Relaxed structures: OsSn on amorphous ZrO2

The learned potential PET-MAD made the oxide and the electrode by melting and quenching. DFT then relaxed the atoms toward forces of 0.1 eV/Å.

A periodic stack of oxide and electrode (O84Os30Sn29Zr42), relaxed in r2SCAN:
185
Lattice="10.5 0 0 0 10.5 0 0 0 27.5622" pbc="T T T"
Zr 1.095 6.363 0.272
Zr 9.518 9.699 0.59
Zr 10.104 2.737 0.732
O 8.141 8.024 0.663
Zr 6.852 1.413 0.937
O 0.349 0.787 1.039
O 0.542 4.586 0.99
O 3.454 0.731 1.08
O 5.31 3.065 1.07
O 0.295 8.091 1.182
O 5.041 8.535 1.201
O 8.058 3.182 1.289
Zr 6.778 4.785 1.654
O 4.932 5.963 1.679
O 7.803 10.219 1.664
O 2.675 3.058 1.893
O 2.192 6.366 2.09
Zr 6.964 8.369 2.239
Zr 1.89 0.482 2.38
O 2.608 9.075 2.367
O 7.66 6.331 2.614
Zr 3.887 7.474 2.689
O 10.492 2.825 2.817
O 5.984 1.276 2.872
Zr 4.437 2.77 3.13
Zr 1.409 4.432 3.061
O 0.041 6.053 3.349
Zr 0.964 7.918 3.275
O 0.337 9.904 3.343
O 6.052 4.15 3.491
O 5.484 7.993 3.8
O 2.905 1.305 3.917
O 8.03 8.571 3.912
O 8.567 1.067 3.995
O 3.314 4.384 3.982
Zr 8.823 6.55 4.364
O 2.673 7.484 4.423
Zr 9.68 2.727 4.78
O 8.685 4.592 4.805
Zr 6.681 1.09 4.887
O 0.975 3.819 4.973
O 10.252 7.999 5.042
Zr 9.529 10.038 5.023
O 5.009 2.376 5.093
Zr 6.551 4.372 5.449
O 5.174 10.278 5.497
Zr 6.276 8.401 5.645
O 7.156 6.504 5.653
Zr 3.406 0.797 5.819
O 10.416 1.139 5.773
O 7.575 2.628 5.872
Zr 3.007 4.189 6.031
O 7.66 9.954 5.992
O 2.398 9.698 6.348
O 4.914 4.749 6.413
Zr 2.868 7.713 6.441
O 2.279 5.829 6.812
O 4.774 7.848 6.798
O 2.866 2.372 6.885
Sn 1.269 7.933 9.043
Sn 9.355 10.365 9.037
Sn 1.002 1.895 9.183
Sn 8.78 7.115 9.952
Sn 3.634 0.624 10.069
Sn 3.799 6.141 10.099
Sn 5.763 3.986 10.319
Sn 9.56 3.986 10.322
Os 0.994 9.965 10.862
Sn 5.901 8.823 10.962
Os 3.274 8.492 11.174
Sn 2.101 3.979 11.349
Os 8.405 9.696 11.465
Os 0.55 7.698 11.64
Os 9.888 1.326 11.736
Os 7.617 5.265 11.944
Sn 6.918 1.262 12.065
Os 2.041 1.275 12.33
Os 4.514 2.379 12.309
Os 4.902 5.275 12.622
Os 8.61 7.481 12.712
Os 10.424 5.208 12.771
Os 8.842 3.203 12.886
Os 2.363 6.517 12.91
Os 4.267 10.334 12.926
Os 2.048 9.124 13.414
Os 4.519 7.745 13.508
Os 6.704 9.141 13.633
Os 0.768 2.9 13.723
Os 6.531 3.698 13.784
Sn 10.082 10.199 13.841
Os 6.671 6.451 13.976
Os 0.151 7.36 14.175
Sn 3.219 4.139 14.295
Os 5.772 1.227 14.524
Os 3.166 1.445 14.61
Os 8.573 8.254 15.207
Sn 8.264 2.087 15.331
Sn 8.669 5.197 15.28
Os 0.968 5.28 15.264
Os 4.197 9.626 15.346
Os 2.589 7.424 15.383
Os 1.707 9.898 15.969
Sn 0.955 2.088 16.219
Sn 5.235 6.922 16.226
Sn 5.07 3.006 16.401
Sn 6.792 10.028 16.385
Os 9.621 0.024 16.465
Os 0.264 7.968 16.688
Sn 3.004 5.227 17.268
Sn 3.363 0.76 17.702
Sn 10.341 5.375 17.808
Sn 8.272 7.424 17.886
Sn 2.571 8.292 18.134
Sn 9.098 1.888 18.387
Sn 5.536 8.577 18.669
Sn 1.457 3.123 18.877
Sn 10.173 9.559 18.915
Sn 6.238 1.771 19.167
O 6.532 3.486 20.424
O 4.71 5.893 20.751
O 5.614 0.695 20.952
O 8.433 5.786 21.002
O 3.572 2.597 21.215
O 1.898 5.277 21.338
Zr 6.611 6.838 21.251
O 1.118 7.687 21.293
O 8.209 1.724 21.491
Zr 10.435 6.013 21.495
O 7.182 8.682 21.496
Zr 4.977 4.003 21.616
O 10.282 3.878 21.694
Zr 8.219 3.66 21.847
Zr 3.159 6.994 21.811
O 3.045 9.269 21.787
Zr 0.868 9.693 21.805
O 1.589 1.083 21.868
Zr 3.809 0.626 22.025
Zr 7.262 0.111 22.148
Zr 1.798 3.356 22.213
O 9.392 9.843 22.332
O 6.568 5.105 22.624
O 5.114 7.474 22.619
O 3.549 4.526 23.002
O 5.789 2.81 23.292
O 10.154 6.26 23.38
O 5.461 10.392 23.435
O 3.268 1.447 23.825
O 2.768 6.961 23.761
O 8.586 3.577 23.888
O 0.886 9.209 23.885
O 7.811 0.591 24.186
O 1.328 3.813 24.205
Zr 5.585 8.395 24.311
Zr 9.351 9.67 24.35
O 7.656 8.39 24.456
Zr 6.308 4.489 24.645
O 10.313 0.97 24.905
Zr 5.23 1.555 24.919
Zr 2.978 5.03 24.885
Zr 9.943 5.121 25.044
O 7.897 5.697 25.054
O 4.935 6.017 25.105
O 3.909 9.181 25.147
Zr 2.098 8.247 25.242
Zr 1.794 1.226 25.368
Zr 8.639 2.112 25.369
O 4.35 3.495 25.46
O 1.377 6.226 25.701
O 6.732 2.75 25.797
O 3.727 1.256 26.27
O 5.913 8.02 26.345
O 9.497 8.958 26.271
O 9.69 3.527 26.352
Zr 7.952 7.31 26.36
O 1.865 10.001 26.387
O 9.714 6.271 26.743
O 1.563 2.514 26.865
O 5.855 0.392 27.015
O 3.212 5.03 27.119
O 3.004 7.736 27.152
O 8.688 1.182 27.29
Zr 4.787 6.529 27.275
Zr 4.027 9.832 27.323
O 6.686 5.676 27.365
Zr 3.458 2.947 27.554

A periodic stack of oxide and electrode (O84Os30Sn29Zr42), relaxed in r2SCAN:
185
Lattice="10.5 0 0 0 10.5 0 0 0 27.4601" pbc="T T T"
O 5.624 10.462 0.014
Zr 1.752 3.332 0.284
Zr 6.644 6.011 0.258
O 2.833 1.528 0.581
Zr 9.188 3.662 0.59
Zr 7.081 1.264 0.689
O 0.4 5.013 0.861
O 2.679 6.752 1.226
O 10.42 7.562 1.4
Zr 8.887 9.066 1.435
O 0.045 2.514 1.641
O 8.413 5.47 1.553
O 7.618 3.061 1.746
Zr 1.816 8.793 1.754
O 3.136 3.681 1.945
O 5.642 5.431 1.971
O 0.176 10.026 2.084
O 5.564 1.499 2.158
O 8.181 0.465 2.3
O 3.221 10.114 2.496
Zr 3.61 1.696 2.562
Zr 3.557 5.565 2.684
O 7.766 8.072 2.662
Zr 10.312 5.977 2.776
Zr 7.169 4.62 3.144
Zr 10.197 1.217 3.176
O 1.699 1.729 3.625
O 1.535 5.27 3.643
O 2.062 8.118 3.617
O 4.415 7.122 3.73
O 5.777 9.818 3.712
Zr 6.771 1.148 3.961
O 6.03 3.26 4.007
O 9.084 4.899 3.999
O 8.661 2.179 4.168
O 10.114 7.308 4.332
Zr 3.934 9.147 4.255
Zr 6.98 8.338 4.516
O 4.077 1.281 4.599
O 3.865 4.614 4.609
O 6.853 6.122 4.696
O 7.972 10.107 4.899
O 0.081 0.313 5.107
Zr 1.983 1.187 5.531
Zr 1.286 7.717 5.545
Zr 1.824 4.505 5.566
Zr 4.811 6.271 5.715
O 2.582 9.688 5.662
O 0.451 2.956 5.784
Zr 4.979 3.054 5.788
Zr 8.907 6.021 5.78
O 5.27 8.264 5.761
O 6.677 1.876 5.953
O 2.817 6.463 6.132
Zr 8.89 2.583 6.154
O 8.188 7.89 6.194
O 0.4 5.799 6.254
O 2.948 2.856 6.386
Zr 9.255 9.76 6.437
O 8.43 4.381 6.769
O 5.356 4.687 6.798
O 0.305 8.654 6.934
O 9.091 1.032 7.375
Sn 0.55 0.871 9.158
Sn 4.87 8.2 9.432
Sn 6.813 0.611 9.478
Sn 8.23 8.544 9.525
Sn 1.722 3.687 10.206
Sn 8.844 2.887 10.298
Sn 5.744 3.225 10.273
Sn 3.479 1.375 10.89
Sn 9.564 6.128 10.906
Sn 1.083 8.749 10.931
Os 9.235 0.115 11.069
Os 3.673 9.28 11.589
Os 6.294 9.392 11.575
Os 0.644 1.777 11.854
Sn 3.329 6.444 11.877
Os 7.068 1.304 12.182
Sn 6.995 6.969 12.501
Sn 7.03 3.95 12.945
Sn 0.107 4.138 12.944
Os 0.725 6.811 13.032
Os 2.184 0.35 13.136
Sn 9.62 8.943 13.164
Os 4.852 0.483 13.384
Os 9.16 1.115 13.527
Os 4.894 8.347 13.686
Os 2.389 8.5 13.947
Os 5.026 5.682 14.016
Os 7.15 9.759 14.037
Sn 4.45 3.05 14.228
Sn 9.133 6.207 14.716
Os 0.782 2.187 14.765
Sn 2.377 5.543 14.769
Os 6.848 1.635 14.88
Os 8.813 3.438 14.893
Os 0.813 10.139 15.192
Os 3.076 0.987 15.389
Os 6.745 7.538 15.427
Os 5.166 9.901 15.787
Os 0.715 7.553 15.876
Os 8.971 9.15 15.922
Sn 6.687 4.833 15.958
Os 4.104 7.353 15.983
Os 9.386 1.148 16.111
Os 2.61 3.334 16.288
Os 2.677 9.295 16.688
Os 5.126 2.301 16.876
Sn 10.491 4.155 16.903
Os 4.19 5.051 17.123
Os 1.234 1.305 17.246
Os 7.769 2.747 17.306
Sn 7.117 0.088 17.459
Sn 8.81 7.145 17.739
Sn 2.293 6.88 18.105
Sn 5.77 7.575 18.061
Sn 0.268 9.419 18.15
Sn 3.882 0.442 18.374
Sn 6.012 4.063 18.853
Sn 2.819 3.098 18.954
Sn 9.713 2.13 19.062
O 7.736 8.978 20.25
O 4.193 9.985 20.27
O 0.666 5.232 20.642
O 5.463 3.846 20.861
O 1.195 8.518 21.036
Zr 9.546 8.732 21.031
Zr 5.999 9.269 21.141
Zr 2.019 6.591 21.21
O 8.496 3.621 21.289
O 9.629 0.173 21.458
O 8.934 6.74 21.733
Zr 2.693 9.815 21.795
Zr 3.737 3.222 21.945
O 2.501 1.47 22.025
Zr 9.789 4.905 21.99
O 3.455 7.811 22.113
O 6.912 0.201 22.218
O 2.938 5.076 22.255
O 6.21 7.753 22.421
Zr 6.817 3.513 22.458
O 5.2 2.084 22.682
O 4.489 9.874 22.884
O 1.007 6.584 23.114
Zr 8.724 0.328 23.225
O 9.252 8.81 23.203
O 1.343 10.022 23.381
O 0.295 3.916 23.646
O 5.479 4.472 23.588
O 8.195 4.864 23.607
Zr 7.979 7.001 23.604
Zr 1.491 1.603 23.871
O 7.593 2.195 23.868
Zr 4.603 7.878 23.879
Zr 5.717 0.64 24.015
O 2.923 3.242 23.981
Zr 1.974 5.119 24.22
O 10.006 1.491 24.286
Zr 0.69 8.292 24.528
O 7.371 10.139 24.772
O 3.863 6.055 24.872
O 9.478 6.965 24.892
O 6.481 7.428 24.904
O 2.724 8.241 24.925
Zr 9.076 3.291 25.028
Zr 4.694 3.868 25.327
O 4.899 9.525 25.267
O 2.365 0.926 25.423
O 4.981 1.829 25.565
O 1.309 6.259 25.868
O 0.226 3.13 26.405
O 8.811 4.952 26.421
O 0.181 8.588 26.397
Zr 6.672 9.005 26.353
O 2.961 4.263 26.456
O 5.996 4.542 26.631
Zr 3.7 0.242 26.683
O 8.168 2.381 26.722
Zr 3.189 7.096 26.663
Zr 10.01 6.631 26.884
O 5.217 7.366 27.208
O 8.028 7.59 27.34
O 2.858 9.026 27.436
O 8.107 10.13 27.377

A periodic stack of oxide and electrode (O84Os30Sn29Zr42), relaxed in r2SCAN:
185
Lattice="10.5 0 0 0 10.5 0 0 0 27.5786" pbc="T T T"
O 3.056 2.185 0.073
Zr 7.704 9.521 0.126
Zr 4.041 4.114 0.208
O 5.703 5.43 0.154
Zr 7.706 2.241 0.316
O 9.583 3.291 0.277
O 1.769 8.203 0.405
O 5.589 2.503 0.46
O 0.967 0.785 0.814
O 9.72 8.872 0.784
O 2.896 5.619 0.944
O 8.783 0.651 0.999
O 8.032 6.037 1.14
O 6.268 0.226 1.267
O 3.43 10.355 1.283
O 0.247 5.896 1.547
Zr 6.043 6.809 1.622
O 1.351 3.371 1.669
O 4.683 8.237 1.857
O 7.383 8.41 1.977
Zr 2.589 1.688 2.189
O 7.675 3.136 2.164
Zr 2.528 8.711 2.226
O 4.004 3.622 2.314
Zr 9.781 3.879 2.323
Zr 9.287 7.252 2.389
Zr 10.137 0.115 2.46
Zr 5.888 2.574 3.045
Zr 2.363 4.899 2.953
O 1.738 0.051 3.124
O 0.361 8.565 3.063
Zr 5.531 9.833 3.07
O 4.383 1.112 3.188
O 10.142 2.058 3.227
O 2.541 6.934 3.254
O 8.888 5.357 3.375
O 5.988 6.198 3.459
O 6.775 0.913 3.821
O 0.599 4.445 4.019
O 3.754 9.14 4.072
O 9.164 10.207 4.149
O 2.377 2.396 4.193
O 8.865 7.501 4.482
O 5.829 3.466 4.766
O 3.187 5.079 4.832
O 6.423 9.058 4.811
Zr 2.736 0.236 5.077
Zr 9.637 5.602 5.232
Zr 6.5 7.027 5.155
Zr 2.918 7.217 5.228
Zr 0.531 2.623 5.295
Zr 10.425 8.891 5.319
Zr 7.704 0.036 5.512
O 0.743 0.622 5.591
O 0.716 6.845 5.57
O 9.333 3.66 5.885
O 2.005 8.951 5.917
Zr 3.719 3.341 5.96
O 4.739 7.087 6.009
O 3.948 1.325 6.126
O 7.631 5.641 6.078
Zr 7.008 3.608 6.466
O 7.447 1.684 6.561
O 1.838 3.341 6.62
O 8.962 9.326 6.555
O 5.2 3.833 7.228
Sn 0.73 1.539 9.033
Sn 10.444 6.573 8.972
Sn 7.894 5.026 9.349
Sn 6.749 10.088 9.348
Sn 3.218 10.287 9.295
Sn 9.618 9.329 9.748
Sn 4.923 2.282 9.964
Sn 8.292 2.132 10.239
Sn 5.725 7.596 10.522
Sn 2.61 4.064 10.74
Sn 2.244 7.828 10.767
Os 8.645 6.961 11.131
Os 1.143 0.083 11.342
Os 0.253 2.807 11.401
Os 0.396 5.585 11.473
Sn 5.867 4.727 11.594
Os 3.66 0.479 11.868
Os 6.374 0.836 11.85
Os 8.645 4.411 12.007
Os 7.7 9.067 12.091
Os 9.211 0.626 12.445
Os 10.349 8.615 12.508
Os 5.145 9.22 12.727
Os 4.448 2.671 12.783
Os 1.988 2.133 12.996
Os 7.357 2.672 13.233
Os 2.583 8.891 13.336
Os 1.747 6.389 13.37
Os 9.475 6.372 13.595
Sn 4.475 6.602 13.634
Os 0.16 3.953 13.72
Os 0.729 0.116 14.047
Os 7.057 5.44 14.049
Os 6.946 7.889 14.133
Os 2.821 4.251 14.273
Os 8.918 9.513 14.608
Sn 6.483 0.371 14.696
Os 9.227 1.685 14.818
Os 0.5 8.114 14.944
Sn 5.396 3.553 15.222
Os 4.66 8.928 15.305
Os 1.213 2.323 15.414
Sn 8.769 4.231 15.698
Os 0.744 5.569 15.659
Sn 2.842 0.23 15.914
Os 8.789 7.013 16.006
Sn 2.77 7.369 16.418
Os 0.142 10.496 16.501
Sn 6.182 6.943 16.629
Sn 2.632 4.093 17.04
Sn 8.16 9.48 17.258
Sn 8.975 1.984 17.677
Sn 5.986 2.272 17.807
Sn 0.226 8.071 17.845
Sn 5.318 9.809 17.936
Sn 10.022 5.261 18.251
Sn 1.299 1.71 18.361
Sn 4.356 5.926 18.547
Sn 7.059 4.744 19.106
O 1.854 6.244 20.477
O 2.775 9.707 20.886
O 5.125 1.239 20.97
O 7.188 3.984 21.116
O 4.179 4.278 21.071
O 10.215 8.377 21.165
O 6.857 9.413 21.199
Zr 4.804 9.808 21.232
Zr 3.5 6.083 21.567
O 0.895 1.487 21.701
Zr 1.058 9.962 21.729
Zr 5.421 2.99 21.799
O 9.933 4.681 21.86
Zr 0.519 6.512 21.87
O 4.777 7.659 21.918
O 7.291 6.629 22.082
Zr 8.322 8.585 22.1
Zr 0.558 3.121 22.715
Zr 8.103 4.905 22.741
O 1.808 4.865 22.865
O 2.004 7.519 22.852
O 9.406 10.12 23.068
O 9.524 6.967 23.333
O 4.431 10.28 23.274
O 4.266 2.599 23.509
O 6.582 3.766 23.482
O 4.336 5.588 23.513
Zr 5.82 6.926 23.606
O 1.764 10.066 23.568
O 9.403 2.727 23.746
O 6.944 1.068 23.891
O 7.283 8.606 23.994
Zr 3.034 1.014 24.272
O 1.79 2.676 24.375
Zr 8.914 0.875 24.545
Zr 2.911 4.55 24.628
O 7.456 5.958 24.694
O 4.66 8.15 24.718
Zr 2.56 8.282 24.665
Zr 5.869 9.925 24.765
Zr 6.008 2.686 25.031
Zr 9.089 7.628 25.2
O 4.701 1.092 25.534
O 2.572 6.404 25.526
O 0.657 8.093 25.636
O 4.49 3.922 25.785
O 0.076 1.182 25.945
O 9.12 9.616 25.904
O 2.565 10.081 25.905
O 7.372 0.931 26.293
O 7.402 3.577 26.264
O 9.751 6.02 26.371
O 1.801 4.294 26.539
O 7.597 7.639 26.696
O 5.722 9.489 26.727
Zr 7.725 5.527 26.819
Zr 0.549 9.784 26.888
Zr 0.907 2.578 27.208
Zr 1.226 6.315 27.27
Zr 4.689 0.584 27.562

A periodic stack of oxide and electrode (O84Os30Sn29Zr42), relaxed in r2SCAN:
185
Lattice="10.5 0 0 0 10.5 0 0 0 27.4082" pbc="T T T"
O 5.569 3.741 0.052
Zr 7.203 5.2 0.138
O 8.145 3.016 0.184
O 7.616 10.44 0.153
Zr 6.333 1.743 0.286
Zr 3.72 5.759 0.389
O 1.723 5.986 0.58
O 9.946 1.234 0.946
O 7.855 7.172 1.098
O 0.114 3.708 1.226
O 3.496 7.767 1.198
O 10.009 9.004 1.294
O 2.175 10.408 1.408
O 4.794 1.309 1.673
O 3.018 4.093 1.661
O 5.752 8.971 1.875
O 5.148 5.952 2.025
O 10.283 6.473 1.958
O 7.606 4.554 2.083
O 7.197 1.695 2.229
Zr 8.872 2.858 2.194
Zr 0.483 0.125 2.419
Zr 1.143 4.985 2.362
Zr 3.507 2.393 2.771
Zr 4.518 7.657 2.939
Zr 9.061 7.802 2.936
Zr 6.218 0.115 3.118
O 8.011 9.587 3.288
O 1.756 1.575 3.43
O 9.67 1.451 3.539
Zr 6.336 5.063 3.527
O 2.573 6.862 3.605
O 9.879 4.062 3.652
O 4.822 3.647 3.809
O 0.055 9.239 3.928
O 7.575 6.698 3.996
O 2.049 4.057 4.196
O 4.561 1.113 4.313
O 5.334 9.019 4.369
O 5.06 6.359 4.699
O 10.133 6.754 4.659
O 7.087 0.966 4.939
Zr 0.417 2.623 4.852
O 7.247 3.913 4.955
Zr 1.439 7.736 5.019
Zr 8.89 0.015 5.068
Zr 3.41 5.157 5.275
Zr 9.002 5.196 5.442
Zr 5.639 2.535 5.499
O 2.546 9.312 5.596
Zr 6.751 7.638 5.869
Zr 4.362 9.989 5.905
O 10.303 1.094 5.971
O 8.235 8.908 6.012
O 10.264 3.963 6.223
O 2.208 6.378 6.233
O 4.4 3.882 6.38
O 7.731 6.151 6.672
O 5.043 1.133 6.911
O 5.38 8.649 6.964
Sn 6.723 1.135 8.42
Sn 8.712 3.224 9.449
Sn 0.089 5.671 9.425
Sn 3.834 6.84 9.621
Sn 5.386 9.359 9.702
Sn 5.252 3.145 9.916
Sn 2.191 3.422 10.192
Sn 1.33 8.309 10.328
Sn 8.523 8.376 10.726
Sn 3.244 0.579 10.86
Sn 7.275 5.438 10.897
Os 4.645 5.168 11.6
Os 10.273 3.821 11.685
Os 1.966 5.727 11.818
Os 5.987 7.808 11.779
Sn 9.61 0.38 11.923
Os 7.891 2.473 11.95
Os 9.899 6.38 12.062
Os 3.476 7.868 12.28
Os 1.435 2.049 12.564
Os 5.574 2.773 12.586
Os 1.63 9.767 12.602
Sn 6.019 10.414 12.718
Os 3.204 3.669 13.162
Os 8.411 4.785 13.384
Os 7.815 7.279 13.404
Os 3.688 1.082 13.517
Os 1.142 7.498 13.562
Os 9.79 2.508 13.878
Os 0.748 4.752 13.914
Os 5.714 4.919 13.969
Os 3.319 6.072 13.983
Os 9.624 9.047 14.031
Os 5.434 7.643 14.512
Os 0.843 0.627 14.586
Sn 7.287 2.352 14.788
Sn 3.168 9.053 14.906
Os 4.794 2.714 15.214
Os 5.759 10.367 15.415
Os 7.621 8.689 15.538
Os 9 0.456 15.571
Sn 9.921 6.438 15.589
Os 7.267 6.076 15.682
Sn 2.418 3.859 15.886
Os 2.788 0.908 16.086
Os 2.023 6.783 16.078
Os 4.571 5.67 16.17
Sn 9.993 3.091 16.504
Sn 6.158 3.991 17.421
Sn 0.346 0.165 17.515
Sn 5.365 7.844 17.458
Sn 4.965 1.31 17.684
Sn 7.668 0.182 17.876
Sn 2.932 9.261 18.009
Sn 8.092 7.754 18.191
Sn 8.678 4.879 18.316
Sn 0.623 7.586 18.317
Sn 1.957 2.445 18.441
Sn 2.982 5.559 18.467
O 4.972 7.127 20.815
O 10.363 9.742 20.777
O 6.893 2.005 20.855
O 0.105 2.697 20.86
O 7.262 5.396 20.952
O 2.483 0.964 21.128
O 5.241 10.019 21.075
O 10.205 6.295 21.263
Zr 7.074 0.077 21.363
O 4.431 3.992 21.39
O 2.456 7.904 21.369
Zr 6.468 3.694 21.666
Zr 3.554 6.131 21.736
Zr 0.421 8.133 21.706
Zr 0.337 0.931 21.76
Zr 10.306 4.425 21.839
Zr 6.665 6.988 21.83
O 7.83 8.692 22.006
Zr 3.453 9.784 21.974
Zr 3.034 2.688 22.151
O 1.953 4.566 22.169
O 8.908 0.908 22.458
O 8.403 3.839 22.78
O 1.541 9.674 22.994
O 5.224 6.06 23.121
O 3.822 0.992 23.341
O 1.256 2.077 23.276
O 6.651 0.131 23.428
O 6.1 2.957 23.523
O 2.763 6.698 23.698
O 10.191 8.212 23.695
O 4.283 8.858 23.688
O 10.497 4.935 23.806
O 7.73 6.76 23.756
Zr 7.931 1.828 24.025
O 3.338 3.457 24.074
Zr 8.259 8.846 24.133
Zr 1.881 5.01 24.53
Zr 8.59 5.118 24.564
Zr 1.729 8.38 24.706
Zr 5.032 0.04 24.866
Zr 4.861 7.102 24.909
O 8.8 0.115 25.035
Zr 2.221 1.679 25.043
O 9.076 3.042 25.144
O 6.348 8.662 25.222
Zr 5.108 3.493 25.282
O 6.811 4.742 25.474
O 2.792 10.189 25.454
O 6.481 1.635 25.622
O 0.941 6.564 25.575
O 3.883 5.221 25.78
O 1.442 3.512 25.928
O 4.064 1.855 25.981
O 3.342 7.761 26.045
O 0.522 1.108 26.082
O 8.782 8.304 26.27
O 9.11 5.478 26.607
O 0.905 8.875 26.592
Zr 10.214 2.85 26.794
O 5.724 6.712 26.911
O 5.016 9.991 26.923
Zr 9.644 10.175 26.881
Zr 10.401 7.07 27.319
Zr 6.784 8.586 27.402
Zr 3.124 9.4 27.404

A periodic stack of oxide and electrode (O84Os30Sn29Zr42), relaxed in r2SCAN:
185
Lattice="10.5 0 0 0 10.5 0 0 0 27.1765" pbc="T T T"
Zr 1.999 8.259 0.009
Zr 9.431 0.734 0.116
Zr 2.018 3.392 0.229
Zr 7.3 3.535 0.344
O 0.574 9.954 0.381
Zr 9.522 6.306 0.692
O 5.673 0.219 0.894
O 0.47 2.052 0.919
O 3.126 1.84 0.968
O 3.027 9.661 1.005
O 0.663 4.644 1.215
O 3.385 7.122 1.216
O 0.7 7.274 1.243
O 3.237 4.519 1.55
O 5.689 5.343 1.46
O 5.895 8.126 1.525
O 8.219 9.944 1.472
O 8.431 2.053 1.637
O 5.884 2.723 1.585
O 8.504 4.754 1.553
Zr 1.662 0.569 1.91
O 8.652 7.301 2.263
Zr 6.806 0.893 2.428
Zr 9.94 3.317 2.501
Zr 2.002 5.938 2.472
Zr 4.124 8.824 2.535
Zr 6.74 6.69 2.727
Zr 4.935 3.882 2.956
O 0.425 9.886 3.138
Zr 9.052 9.059 3.306
O 0.858 2.154 3.379
O 2.506 7.787 3.483
O 5.489 10.065 3.52
O 2.948 10.489 3.473
O 0.291 5.353 3.609
O 5.072 7.434 3.809
O 8.054 0.196 4.049
O 5.981 2.118 4.004
O 3.577 2.778 4.036
O 6.279 5.064 4.065
O 3.217 5.302 4.089
O 9.022 2.908 4.297
O 7.513 8.005 4.298
O 10.26 8.053 4.782
Zr 1.573 9.165 4.806
Zr 4.273 0.968 4.867
Zr 6.058 8.959 5.266
Zr 0.187 2.1 5.38
Zr 0.04 6.101 5.42
Zr 3.778 6.898 5.401
O 3.835 9.116 5.473
Zr 7.52 1.83 5.57
O 1.279 0.426 5.651
Zr 3.071 3.77 5.806
O 1.029 3.932 5.912
O 6.055 0.362 6.032
O 8.683 5.771 6.031
O 1.828 7.094 5.997
Zr 6.726 5.348 6.141
O 5.722 7.285 6.341
O 3.665 2.006 6.435
O 4.372 5.146 6.399
O 9.197 1.46 6.508
O 6.805 3.441 6.486
Sn 0.684 0.017 8.793
Sn 3.454 0.615 9.159
Sn 2.404 3.602 9.274
Sn 6.859 5.686 9.389
Sn 2.213 7.024 9.684
Sn 9.668 3.037 9.8
Sn 9.689 6.711 9.77
Sn 6.306 0.959 9.945
Sn 4.939 7.984 10.047
Sn 9.668 9.499 11.035
Os 1.266 1.55 11.217
Os 2.075 9.616 11.236
Os 3.896 2.282 11.287
Os 0.827 5.05 11.295
Os 3.455 5.046 11.353
Sn 6.261 3.43 11.636
Os 8.355 5.04 11.593
Os 4.671 10.165 11.722
Os 5.734 6.115 11.941
Os 0.805 7.578 12.097
Sn 6.89 8.663 12.389
Os 3.53 7.77 12.546
Os 9.955 3.113 12.554
Os 2.123 3.327 12.834
Sn 8.278 1.065 13.006
Os 2.898 0.861 13.139
Os 10.122 5.543 13.42
Os 5.299 1.581 13.537
Os 4.381 4.199 13.621
Os 2.174 5.83 13.573
Os 7.651 6.278 13.684
Sn 1.33 9.349 14.02
Os 0.525 1.469 14.087
Os 4.786 9.368 14.151
Os 5.044 6.683 14.448
Os 9.522 7.898 14.363
Sn 8.364 3.809 14.751
Os 2.825 2.465 15.223
Os 0.843 4.073 15.169
Os 7.089 8.418 15.163
Os 9.451 10.244 15.234
Os 2.939 7.806 15.447
Sn 6.836 0.552 15.537
Os 0.614 6.59 15.627
Os 3.247 5.109 15.815
Sn 5.388 3.187 15.962
Sn 3.499 0.092 16.26
Sn 7.637 6.202 16.535
Sn 10.403 1.838 16.782
Os 9.813 4.602 17.06
Sn 5.152 8.329 17.191
Sn 0.824 9.227 17.181
Sn 8.195 9.294 17.648
Sn 2.123 3.511 17.829
Sn 5.266 5.278 18.011
Sn 2.594 6.681 17.994
Sn 7.915 3.32 18.282
Sn 5.972 1.065 18.377
Sn 10.025 6.799 18.522
O 1.637 0.735 20.387
O 6.738 7.496 20.509
O 10.005 6.872 20.735
O 4.539 10.232 20.933
O 2.507 7.777 21.049
O 1.283 4.567 21.069
O 6.746 0.979 21.173
O 4.417 5.426 21.239
Zr 1.258 2.41 21.285
O 9.746 2.933 21.258
O 7.764 4.651 21.27
Zr 2.601 9.699 21.306
Zr 6.375 9.227 21.378
Zr 9.717 5.091 21.744
Zr 6.197 6.019 21.746
Zr 2.587 5.893 21.789
Zr 7.801 2.529 21.873
O 3.161 2.435 22.139
O 8.275 9.207 22.191
Zr 4.903 1.272 22.371
Zr 9.999 8.134 22.425
O 5.903 3.088 22.463
O 0.894 9.641 22.509
O 5.275 7.895 22.591
O 8.733 6.525 23.114
O 1.002 6.747 23.078
O 3.334 10.2 23.241
O 8.68 1.301 23.287
O 6.038 10.271 23.345
O 1.026 1.877 23.352
O 10.402 4.361 23.512
O 2.751 4.891 23.671
O 6.192 5.646 23.787
O 7.962 3.534 23.912
Zr 2.714 2.876 24.198
Zr 8.162 10.053 24.167
O 4.611 2.097 24.338
Zr 4.67 8.792 24.344
O 9.806 8.885 24.373
Zr 1.322 10.345 24.422
Zr 6.068 3.685 24.489
Zr 9.749 2.689 24.569
Zr 1.032 5.638 24.766
O 6.911 8.384 24.835
Zr 7.765 6.513 24.981
O 2.331 8.785 25.241
O 10.239 0.795 25.355
O 1.127 3.607 25.535
O 2.567 1.249 25.569
O 9.741 5.949 25.807
O 5.049 10.05 25.841
O 4.821 7.356 25.945
O 6.758 4.978 26.125
O 6.241 2.402 26.158
O 3.81 3.834 26.171
O 7.872 10.48 26.154
O 2.254 6.177 26.329
O 8.907 2.76 26.423
Zr 4.529 1.351 26.599
O 7.961 7.376 26.926
Zr 4.321 5.78 27.041
Zr 6.636 9.06 27.013
